Relaxed structures from a DFT study of an adlayer of CH3 on Si-terminated NiSi2(111)

They can include metastable forms and reference structures, such as a clean host or a free molecule. Learned potentials proposed many of the starting structures, and made any amorphous part.

A slab (CH3Ni36Si72), relaxed in rev-vdW-DF2 with the first 54 atoms held:
112
Lattice="11.5344 0 0 -5.7672 9.9891 0 0 0 27.5" pbc="T T F"
Si 0 2.22 6
Si 3.845 2.22 6
Si 7.69 2.22 6
Si -1.922 5.55 6
Si 1.922 5.55 6
Si 5.767 5.55 6
Si -3.845 8.879 6
Si 0 8.879 6
Si 3.845 8.879 6
Ni 1.922 1.11 6.785
Ni 5.767 1.11 6.785
Ni 9.612 1.11 6.785
Ni 0 4.44 6.785
Ni 3.845 4.44 6.785
Ni 7.69 4.44 6.785
Ni -1.922 7.769 6.785
Ni 1.922 7.769 6.785
Ni 5.767 7.769 6.785
Si 0 0 7.57
Si 3.845 0 7.57
Si 7.69 0 7.57
Si -1.922 3.33 7.57
Si 1.922 3.33 7.57
Si 5.767 3.33 7.57
Si -3.845 6.659 7.57
Si 0 6.659 7.57
Si 3.845 6.659 7.57
Si 1.922 1.11 9.139
Si 5.767 1.11 9.139
Si 9.612 1.11 9.139
Si 0 4.44 9.139
Si 3.845 4.44 9.139
Si 7.69 4.44 9.139
Si -1.922 7.769 9.139
Si 1.922 7.769 9.139
Si 5.767 7.769 9.139
Ni 0 0 9.924
Ni 3.845 0 9.924
Ni 7.69 0 9.924
Ni -1.922 3.33 9.924
Ni 1.922 3.33 9.924
Ni 5.767 3.33 9.924
Ni -3.845 6.659 9.924
Ni 0 6.659 9.924
Ni 3.845 6.659 9.924
Si 0 2.22 10.709
Si 3.845 2.22 10.709
Si 7.69 2.22 10.709
Si -1.922 5.55 10.709
Si 1.922 5.55 10.709
Si 5.767 5.55 10.709
Si -3.845 8.879 10.709
Si 0 8.879 10.709
Si 3.845 8.879 10.709
Si -1.889 3.311 12.277
Si 1.955 3.312 12.274
Si 5.8 3.312 12.273
Si -3.813 6.639 12.273
Si 0.033 6.638 12.274
Si 3.878 6.64 12.278
Si -5.736 9.969 12.274
Si -1.89 9.97 12.262
Si 1.957 9.97 12.274
Ni 0.039 2.197 13.062
Ni 3.88 2.192 13.055
Ni 7.721 2.198 13.062
Ni -1.888 5.533 13.062
Ni 1.958 5.529 13.068
Ni 5.802 5.529 13.068
Ni -3.803 8.862 13.055
Ni 0.03 8.862 13.054
Ni 3.88 8.858 13.068
Si 3.883 4.412 13.834
Si 1.956 7.75 13.832
Si 5.81 7.75 13.833
Si 1.962 1.087 13.853
Si 5.803 1.087 13.853
Si 9.65 1.091 13.854
Si 0.036 4.416 13.854
Si 7.729 4.417 13.853
Si -1.885 7.749 13.853
Si 0.061 2.185 15.447
Si 3.9 2.186 15.431
Si 7.74 2.184 15.446
Si -1.866 5.524 15.446
Si -3.788 8.848 15.431
Si 0.053 8.849 15.431
Si 1.978 5.517 15.469
Si 5.824 5.516 15.467
Si 3.901 8.848 15.469
Ni 3.901 4.393 16.116
Ni 1.965 7.745 16.114
Ni 5.836 7.743 16.116
Ni 1.982 1.076 16.163
Ni 5.82 1.076 16.163
Ni 9.668 1.085 16.161
Ni 0.05 4.404 16.161
Ni 7.752 4.404 16.159
Ni -1.867 7.741 16.163
Si -1.867 3.298 16.869
Si 1.99 3.303 16.891
Si 5.811 3.303 16.89
Si -3.8 6.635 16.89
Si 0.065 6.636 16.891
Si 3.901 6.627 16.917
Si -5.711 9.944 16.891
Si 1.976 9.945 16.891
Si -1.867 9.957 16.863
C 3.889 6.634 18.806
H 2.988 6.119 19.174
H 4.783 6.113 19.183
H 3.891 7.671 19.174

A slab (CH3Ni36Si72), relaxed in rev-vdW-DF2 with the first 54 atoms held:
112
Lattice="11.5344 0 0 -5.7672 9.9891 0 0 0 27.5" pbc="T T F"
Si 0 2.22 6
Si 3.845 2.22 6
Si 7.69 2.22 6
Si -1.922 5.55 6
Si 1.922 5.55 6
Si 5.767 5.55 6
Si -3.845 8.879 6
Si 0 8.879 6
Si 3.845 8.879 6
Ni 1.922 1.11 6.785
Ni 5.767 1.11 6.785
Ni 9.612 1.11 6.785
Ni 0 4.44 6.785
Ni 3.845 4.44 6.785
Ni 7.69 4.44 6.785
Ni -1.922 7.769 6.785
Ni 1.922 7.769 6.785
Ni 5.767 7.769 6.785
Si 0 0 7.57
Si 3.845 0 7.57
Si 7.69 0 7.57
Si -1.922 3.33 7.57
Si 1.922 3.33 7.57
Si 5.767 3.33 7.57
Si -3.845 6.659 7.57
Si 0 6.659 7.57
Si 3.845 6.659 7.57
Si 1.922 1.11 9.139
Si 5.767 1.11 9.139
Si 9.612 1.11 9.139
Si 0 4.44 9.139
Si 3.845 4.44 9.139
Si 7.69 4.44 9.139
Si -1.922 7.769 9.139
Si 1.922 7.769 9.139
Si 5.767 7.769 9.139
Ni 0 0 9.924
Ni 3.845 0 9.924
Ni 7.69 0 9.924
Ni -1.922 3.33 9.924
Ni 1.922 3.33 9.924
Ni 5.767 3.33 9.924
Ni -3.845 6.659 9.924
Ni 0 6.659 9.924
Ni 3.845 6.659 9.924
Si 0 2.22 10.709
Si 3.845 2.22 10.709
Si 7.69 2.22 10.709
Si -1.922 5.55 10.709
Si 1.922 5.55 10.709
Si 5.767 5.55 10.709
Si -3.845 8.879 10.709
Si 0 8.879 10.709
Si 3.845 8.879 10.709
Si -1.889 3.312 12.274
Si 1.956 3.312 12.273
Si 5.801 3.311 12.277
Si -3.811 6.638 12.274
Si 0.033 6.64 12.278
Si 3.877 6.639 12.273
Si -5.734 9.97 12.262
Si -1.887 9.97 12.274
Si 1.954 9.969 12.274
Ni 0.035 2.192 13.055
Ni 3.877 2.198 13.062
Ni 7.729 2.197 13.062
Ni -1.886 5.529 13.068
Ni 1.958 5.529 13.068
Ni 5.802 5.533 13.062
Ni -3.815 8.862 13.054
Ni 0.036 8.858 13.068
Ni 3.887 8.862 13.055
Si 0.038 4.412 13.834
Si -1.889 7.75 13.832
Si 1.965 7.75 13.833
Si 1.959 1.087 13.853
Si 5.805 1.091 13.854
Si 9.651 1.087 13.853
Si 3.884 4.417 13.853
Si 7.725 4.416 13.854
Si 5.805 7.749 13.853
Si 0.055 2.186 15.431
Si 3.895 2.184 15.446
Si 7.751 2.185 15.447
Si 5.823 5.524 15.446
Si -3.792 8.849 15.431
Si 3.902 8.848 15.431
Si -1.867 5.517 15.469
Si 1.979 5.517 15.467
Si 0.056 8.848 15.469
Ni 0.056 4.393 16.116
Ni -1.88 7.745 16.114
Ni 1.991 7.744 16.116
Ni 1.975 1.076 16.163
Ni 5.823 1.085 16.161
Ni 9.671 1.076 16.163
Ni 3.907 4.404 16.159
Ni 7.739 4.404 16.161
Ni 5.823 7.741 16.163
Si -1.855 3.304 16.891
Si 1.966 3.303 16.89
Si 5.822 3.298 16.87
Si -3.78 6.636 16.891
Si 0.056 6.628 16.917
Si 3.889 6.635 16.89
Si -1.869 9.945 16.891
Si 1.979 9.944 16.891
Si -5.712 9.957 16.863
C 0.043 6.636 18.806
H -0.859 6.123 19.174
H 0.937 6.116 19.185
H 0.045 7.674 19.173

A slab (C4H12Ni36Si72), relaxed in rev-vdW-DF2 with the first 54 atoms held:
124
Lattice="11.5344 0 0 -5.7672 9.9891 0 0 0 27.5" pbc="T T F"
Si 0 2.22 6
Si 3.845 2.22 6
Si 7.69 2.22 6
Si -1.922 5.55 6
Si 1.922 5.55 6
Si 5.767 5.55 6
Si -3.845 8.879 6
Si 0 8.879 6
Si 3.845 8.879 6
Ni 1.922 1.11 6.785
Ni 5.767 1.11 6.785
Ni 9.612 1.11 6.785
Ni 0 4.44 6.785
Ni 3.845 4.44 6.785
Ni 7.69 4.44 6.785
Ni -1.922 7.769 6.785
Ni 1.922 7.769 6.785
Ni 5.767 7.769 6.785
Si 0 0 7.57
Si 3.845 0 7.57
Si 7.69 0 7.57
Si -1.922 3.33 7.57
Si 1.922 3.33 7.57
Si 5.767 3.33 7.57
Si -3.845 6.659 7.57
Si 0 6.659 7.57
Si 3.845 6.659 7.57
Si 1.922 1.11 9.139
Si 5.767 1.11 9.139
Si 9.612 1.11 9.139
Si 0 4.44 9.139
Si 3.845 4.44 9.139
Si 7.69 4.44 9.139
Si -1.922 7.769 9.139
Si 1.922 7.769 9.139
Si 5.767 7.769 9.139
Ni 0 0 9.924
Ni 3.845 0 9.924
Ni 7.69 0 9.924
Ni -1.922 3.33 9.924
Ni 1.922 3.33 9.924
Ni 5.767 3.33 9.924
Ni -3.845 6.659 9.924
Ni 0 6.659 9.924
Ni 3.845 6.659 9.924
Si 0 2.22 10.709
Si 3.845 2.22 10.709
Si 7.69 2.22 10.709
Si -1.922 5.55 10.709
Si 1.922 5.55 10.709
Si 5.767 5.55 10.709
Si -3.845 8.879 10.709
Si 0 8.879 10.709
Si 3.845 8.879 10.709
Si -1.893 3.312 12.284
Si 1.953 3.312 12.283
Si 5.796 3.312 12.282
Si -3.813 6.641 12.292
Si 0.031 6.639 12.282
Si 3.878 6.642 12.283
Si -5.734 9.972 12.281
Si -1.889 9.969 12.284
Si 1.954 9.97 12.271
Ni 0.029 2.199 13.048
Ni 3.88 2.198 13.048
Ni 7.719 2.194 13.041
Ni 1.956 5.535 13.048
Ni 0.04 8.859 13.04
Ni 3.876 8.865 13.039
Ni -1.887 5.53 13.056
Ni 5.801 5.527 13.054
Ni -3.811 8.862 13.056
Si 1.955 1.095 13.849
Si 5.802 1.087 13.847
Si 9.644 1.09 13.847
Si 0.041 4.419 13.849
Si 3.877 4.415 13.849
Si 7.722 4.413 13.83
Si -1.882 7.751 13.831
Si 1.96 7.751 13.847
Si 5.799 7.753 13.828
Si 0.053 2.176 15.465
Si 3.913 2.19 15.464
Si 7.738 2.187 15.452
Si -1.859 5.521 15.5
Si 1.971 5.524 15.465
Si 5.823 5.508 15.499
Si -3.793 8.849 15.499
Si 0.061 8.841 15.452
Si 3.904 8.853 15.453
Ni 1.991 1.088 16.124
Ni 5.827 1.065 16.122
Ni 9.655 1.08 16.123
Ni 0.06 4.39 16.125
Ni 3.885 4.411 16.125
Ni 7.754 4.399 16.088
Ni -1.862 7.748 16.09
Ni 1.987 7.745 16.122
Ni 5.812 7.734 16.086
Si -1.886 3.299 16.915
Si 1.976 3.298 16.907
Si 5.822 3.296 16.948
Si -3.79 6.627 16.932
Si 0.057 6.628 16.948
Si 3.908 6.643 16.917
Si -1.861 9.944 16.916
Si -5.714 9.957 16.946
Si 1.975 9.957 16.909
C 0.026 0.029 18.838
C 5.78 3.25 18.84
C -3.798 6.63 18.833
C 0.114 6.616 18.84
H -0.029 1.08 19.162
H 4.897 2.677 19.164
H 6.689 2.76 19.221
H -3.066 5.902 19.212
H -0.736 6.052 19.249
H 1.05 6.137 19.167
H 6.737 6.36 19.204
H -3.536 7.63 19.208
H 0.086 7.649 19.219
H 4.911 9.477 19.215
H 5.713 4.269 19.25
H -4.829 9.566 19.254

A slab (C4H12Ni36Si72), relaxed in rev-vdW-DF2 with the first 54 atoms held:
124
Lattice="11.5344 0 0 -5.7672 9.9891 0 0 0 27.5" pbc="T T F"
Si 0 2.22 6
Si 3.845 2.22 6
Si 7.69 2.22 6
Si -1.922 5.55 6
Si 1.922 5.55 6
Si 5.767 5.55 6
Si -3.845 8.879 6
Si 0 8.879 6
Si 3.845 8.879 6
Ni 1.922 1.11 6.785
Ni 5.767 1.11 6.785
Ni 9.612 1.11 6.785
Ni 0 4.44 6.785
Ni 3.845 4.44 6.785
Ni 7.69 4.44 6.785
Ni -1.922 7.769 6.785
Ni 1.922 7.769 6.785
Ni 5.767 7.769 6.785
Si 0 0 7.57
Si 3.845 0 7.57
Si 7.69 0 7.57
Si -1.922 3.33 7.57
Si 1.922 3.33 7.57
Si 5.767 3.33 7.57
Si -3.845 6.659 7.57
Si 0 6.659 7.57
Si 3.845 6.659 7.57
Si 1.922 1.11 9.139
Si 5.767 1.11 9.139
Si 9.612 1.11 9.139
Si 0 4.44 9.139
Si 3.845 4.44 9.139
Si 7.69 4.44 9.139
Si -1.922 7.769 9.139
Si 1.922 7.769 9.139
Si 5.767 7.769 9.139
Ni 0 0 9.924
Ni 3.845 0 9.924
Ni 7.69 0 9.924
Ni -1.922 3.33 9.924
Ni 1.922 3.33 9.924
Ni 5.767 3.33 9.924
Ni -3.845 6.659 9.924
Ni 0 6.659 9.924
Ni 3.845 6.659 9.924
Si 0 2.22 10.709
Si 3.845 2.22 10.709
Si 7.69 2.22 10.709
Si -1.922 5.55 10.709
Si 1.922 5.55 10.709
Si 5.767 5.55 10.709
Si -3.845 8.879 10.709
Si 0 8.879 10.709
Si 3.845 8.879 10.709
Si -1.89 3.309 12.292
Si 1.952 3.309 12.294
Si 5.799 3.312 12.284
Si -3.81 6.638 12.278
Si 0.033 6.639 12.284
Si 3.875 6.638 12.279
Si -5.734 9.97 12.282
Si -1.89 9.973 12.273
Si 1.954 9.972 12.273
Ni 7.718 2.193 13.05
Ni 5.802 5.537 13.047
Ni -3.805 8.855 13.039
Ni 0.034 8.863 13.038
Ni 3.875 8.855 13.039
Ni 0.032 2.192 13.063
Ni 3.883 2.195 13.051
Ni -1.89 5.535 13.055
Ni 1.959 5.535 13.054
Si 1.963 1.085 13.843
Si 9.641 1.083 13.843
Si 0.036 4.414 13.832
Si 3.881 4.419 13.829
Si 7.725 4.418 13.827
Si -1.884 7.752 13.842
Si 1.956 7.752 13.842
Si 5.803 7.752 13.822
Si 5.802 1.084 13.867
Si -3.786 8.835 15.447
Si 0.057 8.85 15.427
Si 3.902 8.833 15.448
Si 0.058 2.184 15.506
Si 3.904 2.185 15.466
Si 7.745 2.185 15.465
Si -1.87 5.519 15.497
Si 1.986 5.518 15.499
Si 5.825 5.52 15.486
Ni 1.984 1.059 16.119
Ni 9.666 1.059 16.117
Ni 0.058 4.413 16.092
Ni 3.91 4.398 16.087
Ni 7.74 4.398 16.086
Ni -1.851 7.749 16.119
Ni 1.967 7.749 16.12
Ni 5.825 7.742 16.084
Ni 5.824 1.07 16.169
Si -1.868 3.293 16.941
Si 1.981 3.294 16.943
Si 5.822 3.327 16.922
Si -3.788 6.623 16.936
Si 0.056 6.613 16.919
Si 3.902 6.622 16.939
Si -5.713 9.932 16.902
Si -1.875 9.95 16.89
Si 1.985 9.95 16.89
C 2.009 3.224 18.837
C 9.63 3.221 18.836
C -3.742 6.684 18.831
C 3.85 6.687 18.833
H -1.091 2.575 19.2
H 1.196 2.576 19.199
H 2.97 2.8 19.167
H 8.668 2.795 19.161
H -2.767 6.32 19.189
H 2.877 6.315 19.189
H -3.873 7.725 19.164
H 3.97 7.731 19.163
H -1.786 4.225 19.269
H 1.888 4.228 19.268
H 4.651 6.072 19.268
H 6.996 6.059 19.261

A slab (C4H12Ni36Si72), relaxed in rev-vdW-DF2 with the first 54 atoms held:
124
Lattice="11.5344 0 0 -5.7672 9.9891 0 0 0 27.5" pbc="T T F"
Si 0 2.22 6
Si 3.845 2.22 6
Si 7.69 2.22 6
Si -1.922 5.55 6
Si 1.922 5.55 6
Si 5.767 5.55 6
Si -3.845 8.879 6
Si 0 8.879 6
Si 3.845 8.879 6
Ni 1.922 1.11 6.785
Ni 5.767 1.11 6.785
Ni 9.612 1.11 6.785
Ni 0 4.44 6.785
Ni 3.845 4.44 6.785
Ni 7.69 4.44 6.785
Ni -1.922 7.769 6.785
Ni 1.922 7.769 6.785
Ni 5.767 7.769 6.785
Si 0 0 7.57
Si 3.845 0 7.57
Si 7.69 0 7.57
Si -1.922 3.33 7.57
Si 1.922 3.33 7.57
Si 5.767 3.33 7.57
Si -3.845 6.659 7.57
Si 0 6.659 7.57
Si 3.845 6.659 7.57
Si 1.922 1.11 9.139
Si 5.767 1.11 9.139
Si 9.612 1.11 9.139
Si 0 4.44 9.139
Si 3.845 4.44 9.139
Si 7.69 4.44 9.139
Si -1.922 7.769 9.139
Si 1.922 7.769 9.139
Si 5.767 7.769 9.139
Ni 0 0 9.924
Ni 3.845 0 9.924
Ni 7.69 0 9.924
Ni -1.922 3.33 9.924
Ni 1.922 3.33 9.924
Ni 5.767 3.33 9.924
Ni -3.845 6.659 9.924
Ni 0 6.659 9.924
Ni 3.845 6.659 9.924
Si 0 2.22 10.709
Si 3.845 2.22 10.709
Si 7.69 2.22 10.709
Si -1.922 5.55 10.709
Si 1.922 5.55 10.709
Si 5.767 5.55 10.709
Si -3.845 8.879 10.709
Si 0 8.879 10.709
Si 3.845 8.879 10.709
Si -1.895 3.31 12.271
Si 1.955 3.312 12.292
Si 5.793 3.315 12.294
Si -3.816 6.642 12.272
Si 0.03 6.642 12.27
Si 3.875 6.644 12.293
Si -5.739 9.971 12.282
Si -1.893 9.974 12.282
Si 1.951 9.972 12.281
Ni 0.027 2.205 13.047
Ni 7.722 2.207 13.049
Ni -1.891 5.532 13.031
Ni -3.805 8.854 13.042
Ni 0.022 8.854 13.042
Ni 3.875 2.195 13.075
Ni 1.943 5.533 13.053
Ni 5.811 5.537 13.057
Ni 3.876 8.866 13.058
Si 1.945 1.082 13.82
Si 5.807 1.083 13.822
Si 0.025 4.421 13.833
Si 3.878 4.431 13.799
Si 7.73 4.422 13.838
Si -1.89 7.745 13.835
Si 1.955 7.756 13.837
Si 5.802 7.758 13.842
Si 9.644 1.093 13.86
Si -1.872 5.522 15.408
Si -3.782 8.848 15.449
Si 0.043 8.848 15.447
Si 0.052 2.192 15.457
Si 7.744 2.192 15.456
Si 1.974 5.523 15.494
Si 5.821 5.523 15.496
Si 3.898 8.847 15.471
Si 3.9 2.188 15.551
Ni 3.898 4.417 16.046
Ni 1.963 1.072 16.084
Ni 5.833 1.072 16.086
Ni 0.034 4.417 16.112
Ni 7.759 4.417 16.117
Ni -1.869 7.721 16.116
Ni 1.963 7.75 16.115
Ni 5.832 7.749 16.119
Ni 9.665 1.081 16.161
Si -1.872 3.316 16.875
Si 1.977 3.308 16.922
Si 5.817 3.308 16.923
Si -3.788 6.633 16.893
Si 0.045 6.633 16.892
Si 3.896 6.63 16.935
Si -5.697 9.962 16.896
Si -1.87 9.954 16.928
Si 1.953 9.96 16.898
C 1.862 3.315 18.816
C 5.92 3.31 18.818
C 3.888 6.733 18.828
C -1.869 9.858 18.821
H 0.981 2.73 19.121
H 6.79 2.71 19.127
H 3.903 7.796 19.119
H 1.739 4.349 19.174
H 6.055 4.34 19.179
H 2.98 6.266 19.238
H -2.77 9.316 19.151
H -0.975 9.307 19.153
H 3.903 0.869 19.278
H 2.759 2.878 19.278
H 5.014 2.885 19.274
H 4.776 6.241 19.252

A slab (C4H12Ni36Si72), relaxed in rev-vdW-DF2 with the first 54 atoms held:
124
Lattice="11.5344 0 0 -5.7672 9.9891 0 0 0 27.5" pbc="T T F"
Si 0 2.22 6
Si 3.845 2.22 6
Si 7.69 2.22 6
Si -1.922 5.55 6
Si 1.922 5.55 6
Si 5.767 5.55 6
Si -3.845 8.879 6
Si 0 8.879 6
Si 3.845 8.879 6
Ni 1.922 1.11 6.785
Ni 5.767 1.11 6.785
Ni 9.612 1.11 6.785
Ni 0 4.44 6.785
Ni 3.845 4.44 6.785
Ni 7.69 4.44 6.785
Ni -1.922 7.769 6.785
Ni 1.922 7.769 6.785
Ni 5.767 7.769 6.785
Si 0 0 7.57
Si 3.845 0 7.57
Si 7.69 0 7.57
Si -1.922 3.33 7.57
Si 1.922 3.33 7.57
Si 5.767 3.33 7.57
Si -3.845 6.659 7.57
Si 0 6.659 7.57
Si 3.845 6.659 7.57
Si 1.922 1.11 9.139
Si 5.767 1.11 9.139
Si 9.612 1.11 9.139
Si 0 4.44 9.139
Si 3.845 4.44 9.139
Si 7.69 4.44 9.139
Si -1.922 7.769 9.139
Si 1.922 7.769 9.139
Si 5.767 7.769 9.139
Ni 0 0 9.924
Ni 3.845 0 9.924
Ni 7.69 0 9.924
Ni -1.922 3.33 9.924
Ni 1.922 3.33 9.924
Ni 5.767 3.33 9.924
Ni -3.845 6.659 9.924
Ni 0 6.659 9.924
Ni 3.845 6.659 9.924
Si 0 2.22 10.709
Si 3.845 2.22 10.709
Si 7.69 2.22 10.709
Si -1.922 5.55 10.709
Si 1.922 5.55 10.709
Si 5.767 5.55 10.709
Si -3.845 8.879 10.709
Si 0 8.879 10.709
Si 3.845 8.879 10.709
Si -1.889 3.309 12.291
Si 1.951 3.312 12.295
Si 5.797 3.309 12.272
Si -3.811 6.642 12.279
Si 0.031 6.642 12.285
Si 3.876 6.639 12.272
Si -5.737 9.972 12.293
Si -1.893 9.972 12.285
Si 1.951 9.968 12.274
Ni 7.718 2.197 13.04
Ni 5.802 5.528 13.029
Ni 3.874 8.852 13.041
Ni 0.03 2.198 13.075
Ni 3.885 2.206 13.052
Ni -1.895 5.53 13.053
Ni 1.963 5.538 13.051
Ni -3.816 8.854 13.055
Ni 0.036 8.864 13.05
Si 1.966 1.089 13.828
Si 9.638 1.082 13.822
Si 0.04 4.429 13.827
Si 3.886 4.424 13.84
Si 7.721 4.418 13.822
Si 5.8 7.743 13.823
Si -1.884 7.751 13.844
Si 5.803 1.088 13.866
Si 1.955 7.752 13.867
Si 7.738 2.189 15.45
Si 5.826 5.519 15.431
Si 0.063 8.85 15.444
Si 0.056 2.187 15.549
Si 3.907 2.19 15.467
Si -1.877 5.52 15.495
Si 1.986 5.52 15.467
Si -3.792 8.836 15.496
Si 3.9 8.842 15.451
Ni 1.992 1.071 16.089
Ni 9.651 1.069 16.082
Ni 0.059 4.423 16.088
Ni 3.915 4.413 16.116
Ni 7.73 4.403 16.083
Ni -1.849 7.747 16.123
Ni 5.81 7.726 16.083
Ni 5.826 1.075 16.169
Ni 1.98 7.739 16.171
Si -1.874 3.301 16.931
Si 1.988 3.302 16.936
Si 5.836 3.327 16.901
Si -3.793 6.626 16.943
Si 0.052 6.614 16.912
Si 3.929 6.627 16.9
Si -5.713 9.949 16.932
Si -1.881 9.962 16.912
Si 1.998 9.971 16.895
C -1.914 3.314 18.828
C 2.067 3.345 18.829
C -3.762 6.662 18.837
C 5.791 9.926 18.83
H -0.112 0.951 19.229
H -1.071 2.745 19.242
H 2.992 2.849 19.161
H 8.68 2.862 19.175
H -1.846 4.346 19.199
H 2.081 4.394 19.166
H 6.888 6.143 19.238
H -2.851 6.174 19.211
H -3.759 7.702 19.191
H 4.955 9.296 19.172
H -4.799 9.525 19.222
H 1.206 2.835 19.284

A slab (C6H18Ni36Si72), relaxed in rev-vdW-DF2 with the first 54 atoms held:
132
Lattice="11.5344 0 0 -5.7672 9.9891 0 0 0 27.5" pbc="T T F"
Si 0 2.22 6
Si 3.845 2.22 6
Si 7.69 2.22 6
Si -1.922 5.55 6
Si 1.922 5.55 6
Si 5.767 5.55 6
Si -3.845 8.879 6
Si 0 8.879 6
Si 3.845 8.879 6
Ni 1.922 1.11 6.785
Ni 5.767 1.11 6.785
Ni 9.612 1.11 6.785
Ni 0 4.44 6.785
Ni 3.845 4.44 6.785
Ni 7.69 4.44 6.785
Ni -1.922 7.769 6.785
Ni 1.922 7.769 6.785
Ni 5.767 7.769 6.785
Si 0 0 7.57
Si 3.845 0 7.57
Si 7.69 0 7.57
Si -1.922 3.33 7.57
Si 1.922 3.33 7.57
Si 5.767 3.33 7.57
Si -3.845 6.659 7.57
Si 0 6.659 7.57
Si 3.845 6.659 7.57
Si 1.922 1.11 9.139
Si 5.767 1.11 9.139
Si 9.612 1.11 9.139
Si 0 4.44 9.139
Si 3.845 4.44 9.139
Si 7.69 4.44 9.139
Si -1.922 7.769 9.139
Si 1.922 7.769 9.139
Si 5.767 7.769 9.139
Ni 0 0 9.924
Ni 3.845 0 9.924
Ni 7.69 0 9.924
Ni -1.922 3.33 9.924
Ni 1.922 3.33 9.924
Ni 5.767 3.33 9.924
Ni -3.845 6.659 9.924
Ni 0 6.659 9.924
Ni 3.845 6.659 9.924
Si 0 2.22 10.709
Si 3.845 2.22 10.709
Si 7.69 2.22 10.709
Si -1.922 5.55 10.709
Si 1.922 5.55 10.709
Si 5.767 5.55 10.709
Si -3.845 8.879 10.709
Si 0 8.879 10.709
Si 3.845 8.879 10.709
Si -1.89 3.311 12.288
Si 1.954 3.312 12.289
Si 5.798 3.312 12.289
Si -3.814 6.642 12.289
Si 0.031 6.641 12.289
Si 3.877 6.641 12.288
Si -5.736 9.971 12.289
Si -1.89 9.971 12.288
Si 1.954 9.972 12.289
Ni 0.034 2.2 13.041
Ni 3.877 2.201 13.04
Ni 7.722 2.201 13.04
Ni -1.89 5.53 13.04
Ni 1.955 5.531 13.04
Ni 5.801 5.53 13.041
Ni -3.812 8.861 13.04
Ni 0.034 8.86 13.041
Ni 3.877 8.86 13.04
Si 1.953 1.092 13.826
Si 5.806 1.093 13.825
Si 9.646 1.085 13.825
Si 0.039 4.422 13.825
Si 3.879 4.415 13.825
Si 7.72 4.422 13.826
Si -1.888 7.744 13.825
Si 1.953 7.752 13.826
Si 5.806 7.752 13.825
Si 0.066 2.182 15.489
Si 3.906 2.189 15.488
Si 7.747 2.182 15.488
Si -1.861 5.519 15.488
Si 1.979 5.512 15.489
Si 5.833 5.512 15.489
Si -3.788 8.842 15.488
Si 0.066 8.841 15.489
Si 3.906 8.849 15.488
Ni 1.989 1.071 16.08
Ni 5.823 1.072 16.08
Ni 9.673 1.081 16.08
Ni 0.056 4.401 16.08
Ni 3.906 4.41 16.081
Ni 7.756 4.401 16.08
Ni -1.861 7.74 16.08
Ni 1.989 7.731 16.081
Ni 5.823 7.731 16.08
Si -1.864 3.296 16.921
Si 1.982 3.296 16.937
Si 5.827 3.295 16.937
Si -3.786 6.625 16.937
Si 0.059 6.625 16.937
Si 3.903 6.626 16.921
Si -5.708 9.955 16.937
Si -1.864 9.956 16.921
Si 1.982 9.955 16.937
C 1.979 3.294 18.838
C 5.827 3.296 18.838
C -3.788 6.624 18.838
C 0.059 6.625 18.838
C -5.708 9.956 18.838
C 1.981 9.954 18.838
H -0.179 0.973 19.213
H 7.984 0.972 19.214
H 2.732 2.586 19.215
H 5.074 2.588 19.215
H 0.988 2.996 19.212
H 6.817 2.998 19.214
H 2.215 4.3 19.215
H 5.591 4.303 19.214
H -3.036 5.915 19.215
H -0.694 5.917 19.214
H 1.049 6.327 19.214
H 6.756 6.326 19.212
H -3.551 7.63 19.215
H -0.177 7.632 19.214
H 2.733 9.246 19.215
H 5.074 9.247 19.214
H -4.718 9.659 19.214
H 0.99 9.656 19.213
